Relaxed surfaces of Zr5Au7Ir3 (Cm)

Miller indices refer to the conventional cell with roughly a = 8.8 Å, b = 5.0 Å, c = 13.2 Å, beta = 109.3°. A slab's termination, or an adsorbate's site, needn't be the most stable one. Unless it was free, the lattice is the bulk crystal's, which may come from another functional.

A (001) slab with CO added as an adsorbate (Au7CIr3OZr5), relaxed in r2SCAN with the first 9 atoms held:
17
Lattice="4.9656 0 0 2.4828 4.4116 0 0 0 25.0753" pbc="T T F"
Au 4.966 1.663 6.245
Au 2.483 3.146 6.291
Zr 2.483 0.23 6.436
Zr 4.966 0.066 8.775
Ir 2.483 1.33 8.811
Au 4.966 2.931 8.827
Zr 2.483 0.091 11.305
Au 4.966 1.53 11.302
Au 2.483 3.02 11.3
Zr 4.964 0.04 13.842
Au 4.964 2.938 13.759
Ir 2.48 1.341 13.855
Zr 2.481 0.137 16.172
Ir 2.478 2.994 16.249
Au 4.962 1.586 16.286
C 2.493 3.37 18.058
O 2.506 3.604 19.191
